Relaxed structures: amorphous Zr80Hf10Si10

A learned potential made each cell by melting and quenching, and DFT then relaxed it at 0 K.

A cell of the glass, with its volume free (10 Hf, 10 Si and 80 Zr atoms), relaxed in r2SCAN:
100
Lattice="13.0479 0 0 0 13.0479 0 0 0 13.0479" pbc="T T T"
Zr 3.148 10.008 0.167
Zr 4.189 6.759 0.328
Zr 11.308 7.483 0.482
Zr 6.206 1.692 0.633
Zr 7.7 6.748 0.631
Zr 0.24 5.163 0.867
Zr 3.173 3.216 1.111
Zr 9.129 9.704 1.063
Zr 9.347 1.721 1.151
Zr 4.765 12.258 1.224
Zr 1.637 0.454 1.357
Zr 6.184 4.377 1.454
Si 0.743 10.955 1.54
Zr 9.961 4.811 1.657
Zr 1.119 8.19 1.726
Zr 12.306 2.351 1.768
Zr 11.355 12.339 1.991
Zr 6.11 9.599 2.277
Zr 7.989 12.394 2.336
Si 3.694 8.25 2.79
Zr 2.847 5.646 2.93
Zr 11.877 9.694 3.125
Hf 3 10.845 3.083
Zr 3.902 0.989 3.318
Zr 9.254 7.322 3.321
Zr 5.893 6.577 3.376
Zr 12.178 6.685 3.355
Zr 7.039 1.884 3.675
Hf 1.441 2.555 3.825
Zr 10.333 1.283 4.006
Zr 0.551 12.49 4.033
Zr 8.623 10.172 4.063
Zr 11.478 3.798 4.309
Zr 4.674 3.772 4.452
Hf 8.227 4.619 4.459
Zr 5.838 11.761 4.477
Zr 1.436 8.536 4.803
Zr 1.053 5.2 5.173
Zr 4.879 9.173 5.207
Zr 10.916 11.697 5.43
Zr 8.196 0.05 5.772
Zr 7.827 7.643 5.834
Zr 10.884 8.702 5.836
Zr 2.948 11.729 5.829
Zr 3.643 6.464 5.929
Zr 4.964 0.942 6.02
Zr 10.538 5.944 5.967
Si 6.202 5.442 6.082
Hf 12.631 0.927 6.416
Zr 6.87 2.808 6.615
Hf 9.828 2.819 6.64
Zr 2.405 2.498 6.73
Zr 8.135 10.466 7.021
Zr 0.248 10.648 6.978
Zr 12.686 3.829 7.443
Zr 0.243 7.152 7.431
Zr 2.861 8.88 7.515
Zr 5.043 11.174 7.642
Si 2.039 5.077 7.79
Hf 5.731 7.463 7.962
Si 10.687 10.385 8.018
Zr 8.24 5.207 8.105
Zr 4.832 4.399 8.239
Zr 10.161 0.203 8.282
Hf 9.285 7.94 8.49
Si 11.098 5.818 8.654
Zr 2.256 12.461 8.676
Zr 7.147 12.777 8.845
Zr 4.486 1.381 8.917
Zr 0.218 1.523 9.314
Zr 7.636 2.74 9.336
Zr 6.849 9.733 9.629
Zr 10.704 3.208 9.807
Hf 2.466 3.339 9.815
Zr 3.152 6.442 9.801
Hf 12.336 11.703 9.758
Zr 11.823 8.496 9.909
Zr 1.47 9.733 9.903
Zr 0.104 5.244 10.418
Zr 9.463 10.935 10.445
Zr 4.249 8.727 10.556
Hf 4.552 11.662 10.594
Zr 6.553 6.371 10.752
Si 6.154 1.141 11.028
Zr 8.915 0.913 11.11
Zr 10.201 5.81 11.208
Zr 4.923 3.76 11.538
Zr 8.997 8.275 11.484
Zr 1.357 12.215 11.728
Zr 3.567 0.997 11.984
Zr 1.208 7.667 12.021
Zr 11.674 0.665 12.067
Si 2.335 5.041 12.08
Zr 0.83 2.655 12.21
Zr 8.165 3.81 12.207
Zr 7.035 11.883 12.398
Zr 6.157 9.034 12.527
Si 11.165 3.532 12.56
Zr 12.047 10.282 12.562
Si 9.681 12.119 13.003

A cell of the glass, with its volume free (10 Hf, 10 Si and 80 Zr atoms), relaxed in r2SCAN:
100
Lattice="13.0538 0 0 0 13.0538 0 0 0 13.0538" pbc="T T T"
Zr 12.709 12.2 0.223
Hf 12.243 5.664 0.507
Zr 4.197 7.684 0.452
Zr 11.889 2.516 0.558
Zr 7.071 6.453 0.552
Zr 8.126 9.476 0.574
Zr 7.181 3.16 0.934
Zr 5.187 10.645 0.905
Si 10.729 7.839 1.232
Zr 6.835 13.037 1.257
Zr 9.929 0.084 1.631
Zr 2.821 12.724 1.554
Zr 0.464 8.394 1.785
Zr 1.799 2.547 1.941
Zr 9.659 5.395 1.993
Zr 2.008 5.83 2.236
Zr 10.779 10.35 2.153
Zr 4.756 2.442 2.593
Zr 5.211 5.533 2.631
Si 5.988 8.347 2.625
Zr 3.354 9.543 2.779
Zr 9.865 2.613 2.883
Zr 12.526 0.864 3.027
Zr 0.673 11.117 2.989
Zr 8.742 7.946 3.124
Zr 7.753 10.894 3.263
Zr 12.659 4.096 3.394
Zr 11.738 7.109 3.65
Hf 4.885 12.364 3.679
Zr 7.668 4.116 3.941
Zr 7.401 1.03 4.086
Zr 2.316 0.858 4.546
Hf 2.699 3.959 4.572
Zr 3.902 7.076 4.635
Zr 10.256 12.604 4.65
Zr 11.707 9.982 4.879
Zr 1.202 8.085 4.988
Hf 10.137 5.312 5.09
Zr 6.954 6.895 5.132
Si 4.823 1.72 5.208
Zr 5.663 9.82 5.233
Zr 2.557 10.949 5.362
Si 0.065 12.457 5.499
Zr 5.462 4.374 5.655
Zr 8.763 9.184 5.754
Zr 12.906 2.247 5.913
Zr 9.566 2.27 6.027
Zr 0.49 5.274 6.198
Zr 7.797 12.313 6.424
Zr 11.472 7.665 6.672
Zr 4.619 12.45 6.798
Zr 6.688 2.012 7.282
Zr 3.364 2.648 7.334
Zr 8.156 4.803 7.433
Zr 3.264 5.735 7.351
Zr 3.559 8.78 7.367
Zr 0.366 10.211 7.417
Zr 10.044 10.46 7.552
Zr 11.494 0.14 7.691
Hf 1.494 0.158 7.685
Si 1.001 7.546 7.664
Zr 11.357 4.486 7.848
Hf 5.974 7.1 8.075
Zr 6.794 10.196 8.288
Si 5.535 4.365 8.397
Zr 8.86 7.579 8.516
Si 2.784 11.061 8.477
Si 6.419 12.865 8.818
Zr 0.743 2.592 9.111
Zr 9.568 2.628 9.22
Zr 1.217 5.506 9.514
Zr 9.004 12.775 9.45
Zr 3.91 0.406 9.673
Zr 11.812 7.407 9.658
Si 9.73 5.332 9.839
Zr 11.676 10.692 9.8
Zr 1.555 8.796 10
Zr 3.699 3.494 10.266
Zr 6.533 2.174 10.375
Hf 4.03 6.656 10.42
Zr 7.058 5.291 10.537
Zr 8.883 9.799 10.537
Zr 4.28 9.943 10.475
Hf 1.179 11.861 10.535
Zr 11.765 0.884 10.834
Zr 12.032 4.181 10.942
Zr 6.551 8.228 11.104
Zr 6.567 11.953 11.378
Zr 9.494 7.1 11.953
Si 3.737 12.161 12.029
Zr 1.649 1.196 12.059
Zr 8.865 1.355 12.132
Zr 1.396 6.975 12.192
Zr 9.951 11.656 12.211
Hf 9.475 4.187 12.333
Zr 12.086 9.151 12.311
Zr 1.778 4.156 12.537
Zr 4.627 1.612 12.689
Hf 4.761 4.757 12.773
Zr 2.145 10.127 13.027

A cell of the glass, with its volume free (10 Hf, 10 Si and 80 Zr atoms), relaxed in r2SCAN:
100
Lattice="13.0377 0 0 0 13.0377 0 0 0 13.0377" pbc="T T T"
Zr 10.287 8.569 0.237
Zr 11.302 3.041 0.384
Zr 9.335 5.532 0.39
Zr 8.431 2.735 0.538
Si 2.413 12.694 0.551
Zr 6.205 6.524 0.76
Zr 2.042 10.003 0.937
Zr 7.176 9.598 0.987
Zr 7.907 12.586 0.963
Zr 5.781 1.472 1.365
Zr 4.737 11.535 1.447
Zr 10.771 0.087 1.517
Hf 0.896 4.191 1.697
Zr 11.851 6.582 1.754
Zr 12.31 10.004 1.772
Si 0.347 12.668 1.755
Zr 2.773 1.878 2.179
Zr 3.96 4.814 2.407
Zr 4.217 8.447 2.407
Zr 1.534 6.927 2.707
Zr 8.671 7.41 2.758
Zr 7.236 4.106 2.873
Zr 9.209 10.589 3.047
Zr 10.323 3.547 3.101
Zr 12.932 1.915 3.376
Si 5.92 6.35 3.528
Zr 2.48 12.13 3.459
Zr 8.399 0.971 3.577
Si 12.64 4.858 3.864
Zr 1.265 9.441 4.061
Zr 6.521 11.744 4.067
Zr 5.001 1.304 4.166
Zr 11.446 8.637 4.164
Hf 6.549 8.851 4.236
Zr 12.018 11.969 4.229
Zr 2.061 4.137 4.812
Zr 10.303 5.897 4.794
Zr 3.639 6.837 5.042
Si 10.76 1.407 5.065
Hf 4.047 10.05 5.098
Zr 5.302 4.107 5.205
Zr 2.038 1.382 5.508
Zr 8.523 3.176 5.596
Zr 7.48 6.186 5.82
Zr 0.264 6.669 5.817
Zr 9.049 8.83 5.777
Zr 12.09 3.621 6.203
Zr 9.494 12.13 6.174
Zr 1.362 11.427 6.287
Zr 6.917 0.656 6.534
Zr 4.062 12.74 6.495
Zr 11.853 9.956 6.932
Zr 12.585 0.547 6.964
Zr 6.796 10.643 6.991
Zr 2.038 8.683 7.069
Zr 5.235 8.101 7.393
Zr 10.829 7.071 7.53
Zr 4.091 2.614 7.591
Si 1.316 2.905 7.804
Zr 2.437 5.625 7.796
Zr 10.094 1.713 8.042
Zr 9.567 4.698 7.981
Zr 5.524 5.189 7.995
Zr 7.291 2.806 8.422
Zr 4.027 10.751 8.485
Zr 7.837 7.015 8.902
Zr 9.448 9.461 8.997
Zr 2.162 0.476 9.065
Hf 12.649 4.87 9.072
Hf 13.007 7.903 9.159
Zr 8.18 12.369 9.235
Zr 11.314 12.097 9.338
Zr 5.268 0.335 9.362
Zr 0.899 10.612 9.475
Zr 12.623 1.958 9.88
Zr 3.056 8.455 9.925
Hf 6.392 9.679 9.897
Si 5.277 3.253 10.171
Hf 2.516 3.623 10.25
Si 1.766 6.192 10.424
Zr 4.903 6.25 10.634
Zr 9.991 3.542 10.714
Hf 10.587 6.7 10.712
Si 11.567 9.633 10.837
Zr 7.484 4.815 10.963
Hf 7.226 1.621 11.301
Zr 3.152 11.423 11.349
Zr 10.318 0.753 11.589
Zr 7.902 7.892 11.702
Hf 9.411 11.039 11.802
Zr 3.845 1.314 11.921
Zr 6.213 11.847 11.866
Zr 12.99 5.06 12.094
Zr 0.498 8.279 12.11
Zr 12.8 11.767 12.219
Zr 4.654 8.967 12.503
Zr 0.731 1.72 12.786
Zr 5.411 3.884 12.843
Si 2.715 3.609 12.988
Zr 2.912 6.374 12.968

A cell of the glass, with its volume free (10 Hf, 10 Si and 80 Zr atoms), relaxed in r2SCAN:
100
Lattice="13.048 0 0 0 13.048 0 0 0 13.048" pbc="T T T"
Zr 3.739 4.902 0.096
Zr 4.397 7.531 0.1
Zr 4.467 0.089 0.153
Si 9.511 0.019 0.488
Zr 1.329 12.806 0.542
Zr 9.377 4.802 0.736
Zr 8.721 10.403 0.68
Si 12.829 7.359 0.768
Hf 6.562 5.2 0.872
Zr 7.972 2.183 1.134
Zr 11.35 1.989 1.18
Zr 1.659 2.939 1.431
Zr 10.12 7.821 1.407
Hf 2.004 8.924 1.427
Zr 4.881 2.635 1.625
Zr 11.937 5.01 1.819
Zr 6.905 12.329 1.922
Zr 11.307 11.576 2.103
Zr 6.331 8.561 2.278
Zr 1.6 6.006 2.39
Zr 4.048 11.03 2.53
Si 2.927 0.575 2.687
Zr 4.67 5.658 3.041
Zr 1.158 11.258 3.151
Zr 9.268 0.549 3.31
Zr 0.054 0.959 3.345
Zr 8.104 6.331 3.318
Zr 12.562 8.558 3.303
Zr 6.802 3.48 3.688
Zr 9.87 3.503 3.679
Zr 9.294 9.444 3.751
Zr 5.48 0.633 4.106
Zr 3.387 8.182 4.069
Zr 3.062 2.841 4.251
Zr 0.163 3.916 4.303
Zr 6.361 10.543 4.528
Zr 10.764 6.375 4.693
Si 2.669 5.464 4.904
Zr 11.697 11.301 5.005
Zr 6.138 7.531 5.318
Zr 2.948 12.508 5.349
Hf 1.405 9.608 5.624
Zr 10.796 1.167 5.679
Zr 8.552 11.917 5.678
Zr 0.533 6.631 5.973
Zr 5.17 4.59 6.094
Zr 0.6 1.378 6.208
Zr 7.888 1.868 6.195
Zr 8.446 4.894 6.205
Zr 8.963 8.2 6.537
Zr 11.665 3.933 6.629
Zr 11.96 8.828 6.711
Zr 4.142 9.847 6.721
Zr 4.314 1.84 6.886
Zr 5.739 12.422 7.031
Zr 3.515 7.011 7.115
Zr 1.799 4.188 7.172
Hf 0.098 11.501 7.537
Zr 6.94 9.753 7.615
Zr 10.019 10.906 7.983
Zr 10.532 6.149 8.113
Hf 6.525 6.538 8.071
Si 9.629 2.906 8.354
Zr 2.878 11.923 8.488
Zr 6.965 3.364 8.612
Zr 11.476 0.798 8.69
Zr 1.728 9.077 8.696
Zr 8.207 0.206 8.896
Zr 1.712 1.523 8.918
Zr 4.206 3.879 9.114
Zr 0.253 6.399 9.256
Hf 11.993 3.709 9.588
Zr 8.769 7.639 9.71
Zr 11.721 9.093 9.697
Zr 4.994 1.097 9.797
Zr 4.908 8.683 9.906
Si 1.576 3.995 9.993
Zr 5.169 11.504 10.218
Zr 3.132 6.371 10.277
Zr 7.806 10.257 10.442
Zr 0.363 11.65 10.524
Zr 8.796 4.741 10.713
Hf 5.97 5.909 10.949
Zr 10.259 11.798 10.905
Si 2.634 0 11.087
Zr 9.75 1.867 11.232
Zr 0.08 1.833 11.522
Zr 11.173 6.61 11.635
Hf 1.146 8.044 11.57
Zr 6.391 2.955 11.695
Zr 3.113 2.552 11.775
Si 9.972 9.064 11.823
Zr 7.304 12.968 11.934
Zr 2.845 10.382 11.96
Si 11.33 3.894 12.189
Hf 0.767 5.068 12.326
Hf 7.716 7.699 12.608
Si 11.915 12.769 12.725
Zr 5.702 10.348 12.939
Zr 12.377 9.929 12.96

A cell of the glass, with its volume free (10 Hf, 10 Si and 80 Zr atoms), relaxed in r2SCAN:
100
Lattice="13.0341 0 0 0 13.0341 0 0 0 13.0341" pbc="T T T"
Zr 6.234 2.527 0.102
Zr 8.425 12.861 0.23
Zr 9.267 7.786 0.308
Zr 8.187 4.983 0.493
Zr 1.08 1.338 0.65
Hf 6.147 8.067 0.6
Zr 11.419 5.434 0.897
Zr 3.265 9.86 1.057
Zr 0.432 11.23 1.198
Zr 1.061 4.295 1.517
Zr 2.13 7.038 1.503
Zr 12.343 8.499 1.5
Zr 9.742 10.465 1.617
Zr 4.805 5.127 1.764
Zr 9.158 2.052 1.853
Zr 6.175 11.071 1.916
Zr 3.283 12.725 1.911
Si 11.928 2.559 1.993
Hf 3.402 2.633 2.414
Zr 11.488 12.851 2.508
Zr 6.136 0.954 2.684
Si 7.046 3.615 2.772
Hf 4.581 8.093 3.043
Zr 7.617 9.121 3.127
Zr 9.973 4.419 3.18
Zr 6.98 6.361 3.293
Zr 9.921 7.368 3.512
Hf 0.838 1.318 3.682
Zr 8.841 12.558 3.71
Zr 12.764 6.816 3.774
Zr 1.835 8.989 3.781
Si 4.094 10.833 3.918
Zr 11.685 9.947 4.101
Hf 0.086 4.096 4.219
Zr 2.947 5.783 4.185
Zr 1.397 11.643 4.532
Zr 3.757 0.571 4.838
Zr 10.865 2.013 4.773
Zr 5.161 3.563 4.891
Zr 7.738 1.893 5.048
Si 2.499 3.079 5.06
Zr 6.48 11.906 5.34
Zr 8.164 4.77 5.456
Si 8.061 7.536 5.64
Zr 5.748 9.085 5.61
Zr 9.066 10.252 5.589
Zr 11.708 12.526 5.85
Zr 11.006 4.78 6.04
Zr 5.595 6.231 6.281
Zr 2.918 7.995 6.502
Zr 0.283 2.415 6.636
Zr 10.607 7.971 6.626
Zr 0.375 9.862 6.634
Zr 0.307 6.563 6.742
Hf 3.689 11.056 6.747
Hf 2.776 4.91 7.079
Zr 5.627 0.637 7.297
Zr 8.844 12.989 7.339
Zr 1.339 12.767 7.584
Zr 3.282 2.163 7.726
Hf 6.514 3.488 7.706
Zr 7.972 9.063 8.043
Zr 8.19 6.112 8.176
Zr 10.849 10.688 8.223
Hf 9.588 3.248 8.347
Si 10.968 5.99 8.436
Zr 4.927 8.531 8.542
Zr 6.467 11.304 8.73
Zr 11.683 1.213 9.034
Zr 12.999 4.259 9.017
Zr 2.146 9.932 9.167
Zr 2.249 6.857 9.436
Zr 12.57 8.087 9.425
Zr 4.978 5.463 9.458
Zr 3.859 12.521 9.622
Si 2.611 4.115 9.742
Zr 7.304 1.054 9.83
Zr 9.779 8.221 10.041
Zr 12.974 11.811 10.202
Zr 1.519 1.654 10.436
Zr 4.818 2.455 10.384
Zr 9.566 12.275 10.384
Zr 7.587 4.249 10.464
Zr 7.026 7.317 10.89
Zr 10.393 5.321 10.981
Hf 4.597 9.873 11.224
Zr 9.323 2.403 11.675
Zr 0.69 5.743 11.758
Zr 7.776 10.091 11.757
Zr 12.242 3.157 11.978
Si 11.668 7.548 12.024
Zr 1.133 8.938 11.997
Zr 3.73 7.144 12.059
Zr 11.195 10.244 12.054
Zr 2.381 11.901 12.063
Si 5.682 5.159 12.203
Zr 5.658 12.478 12.197
Zr 3.126 4.005 12.415
Zr 11.531 0.34 12.479
Si 3.643 1.318 12.659

A cell of the glass, with its volume free (10 Hf, 10 Si and 80 Zr atoms), relaxed in r2SCAN:
100
Lattice="13.0399 0 0 0 13.0399 0 0 0 13.0399" pbc="T T T"
Zr 3 4.816 0.032
Zr 5.182 12.906 0.133
Zr 12.525 1.569 0.385
Hf 5.505 2.971 0.641
Zr 8.272 4.713 0.619
Zr 8.155 1.277 0.811
Zr 2.642 1.685 0.947
Hf 7.842 10.871 0.987
Zr 10.657 12.326 1.027
Zr 10.775 6.538 1.261
Zr 5.2 9.251 1.268
Zr 0.471 4.381 1.605
Zr 1.76 9.279 1.596
Zr 1.178 12.194 1.569
Zr 10.494 3.233 1.749
Zr 11.704 9.524 1.682
Hf 8.001 8.021 2.138
Zr 2.901 6.64 2.255
Zr 5.824 5.462 2.401
Zr 4.145 11.488 2.867
Hf 3.175 3.733 3.007
Zr 4.75 1.35 3.139
Zr 7.722 2.881 3.191
Zr 7.306 12.863 3.29
Zr 0.149 1.987 3.395
Hf 13.003 7.212 3.459
Si 11.764 4.72 3.605
Zr 9.042 5.505 3.633
Si 10.368 8.012 3.555
Zr 9.556 10.767 3.645
Zr 10.286 0.885 3.783
Zr 12.55 11.726 3.945
Zr 4.42 8.399 4.126
Zr 6.578 10.137 4.302
Si 6.771 7.064 4.373
Zr 1.689 9.65 4.445
Zr 2.268 13.017 4.642
Zr 1.043 4.537 5.015
Si 2.202 6.995 5.059
Zr 4.518 5.477 5.181
Zr 11.68 9.42 5.499
Zr 6.162 3.003 5.576
Si 3.795 10.88 5.648
Zr 8.746 8.292 5.661
Zr 10.62 3.306 5.76
Zr 11.08 6.221 5.829
Zr 5.458 13.022 5.771
Zr 3.393 2.58 5.937
Zr 8.344 1.069 6.085
Zr 8.037 5.266 6.314
Zr 0.219 1.673 6.438
Zr 8.447 11.04 6.635
Zr 11.302 12.263 6.694
Zr 6.172 7.894 6.944
Zr 1.163 10.869 6.992
Zr 0.232 7.399 7.061
Zr 3.245 8.576 7.095
Si 12.873 4.444 7.397
Hf 2.507 5.739 7.608
Zr 3.267 0.058 7.933
Hf 5.479 5.041 8.06
Zr 10.35 8.575 8.144
Zr 5.219 10.688 8.152
Zr 5.394 2.025 8.372
Zr 10.027 1.025 8.623
Zr 2.113 2.937 8.677
Zr 8.124 3.368 8.731
Zr 10.62 5.044 8.777
Zr 7.326 12.651 8.79
Zr 0.56 0.021 8.867
Zr 8.02 6.561 9.028
Si 9.839 11.305 9.207
Zr 12.461 10.348 9.294
Zr 7.789 9.498 9.426
Zr 12.234 2.557 9.454
Zr 1.54 8.168 9.604
Zr 5.051 7.898 9.731
Hf 0.437 5.509 9.935
Zr 2.799 10.726 10.016
Si 4.814 12.786 10.282
Zr 3.453 5.439 10.378
Zr 11.164 7.361 10.78
Zr 6.41 4.535 11.042
Si 9.125 5.102 11.029
Zr 6.895 1.569 11.097
Hf 4.053 2.298 11.137
Hf 11.614 12.691 11.102
Zr 2.055 0.095 11.505
Zr 9.816 2.37 11.485
Zr 1.168 3.035 11.536
Zr 5.872 10.385 11.517
Zr 8.54 12.284 11.539
Zr 10.317 9.942 11.767
Zr 11.564 4.658 12.148
Zr 8.173 7.69 12.079
Zr 0.457 10.354 12.144
Zr 3.122 8.177 12.173
Zr 5.422 6.729 12.661
Zr 0.447 7.071 12.825
Si 3.212 10.895 12.98
